Relaxed crystal structures

Ce3Rh4 (R-3), relaxed in r2SCAN:
{"group": "R-3", "cell": {"a": 12.943, "c": 5.697}, "sites": [["Ce", "18f", 0.0349, 0.2088, 0.2473], ["Rh", "3a", 0, 0, 0], ["Rh", "3b", 0, 0, 0.5], ["Rh", "18f", 0.0442, 0.2574, 0.736]]}

CeRh2Au (P4/mmm), relaxed in r2SCAN:
{"group": "P4/mmm", "cell": {"a": 4.26, "c": 3.838}, "sites": [["Ce", "1a", 0, 0, 0], ["Rh", "2e", 0, 0.5, 0.5], ["Au", "1c", 0.5, 0.5, 0]]}

CeRhCd (Cmcm), relaxed in r2SCAN:
{"group": "Cmcm", "cell": {"a": 3.756, "b": 18.127, "c": 3.891}, "sites": [["Ce", "4c", 0, 0.0912, 0.25], ["Rh", "4c", 0, 0.4398, 0.25], ["Cd", "4c", 0, 0.2876, 0.25]]}

CeRhCd (P-62m), relaxed in r2SCAN:
{"group": "P-62m", "cell": {"a": 7.52, "c": 4.061}, "sites": [["Ce", "3g", 0.5891, 0, 0.5], ["Cd", "3f", 0.2461, 0, 0], ["Rh", "2c", "1/3", "2/3", 0], ["Rh", "1b", 0, 0, 0.5]]}

Ce2NiRh3 (R-3m), relaxed in r2SCAN:
{"group": "R-3m", "cell": {"a": 5.41, "c": 12.232}, "sites": [["Ce", "6c", 0, 0, 0.3735], ["Ni", "3a", 0, 0, 0], ["Rh", "9d", 0.5, 0, 0.5]]}

CeRh2Au (Fm-3m), relaxed in r2SCAN:
{"group": "Fm-3m", "cell": {"a": 6.572}, "sites": [["Ce", "4a", 0, 0, 0], ["Au", "4b", 0.5, 0.5, 0.5], ["Rh", "8c", 0.25, 0.25, 0.25]]}
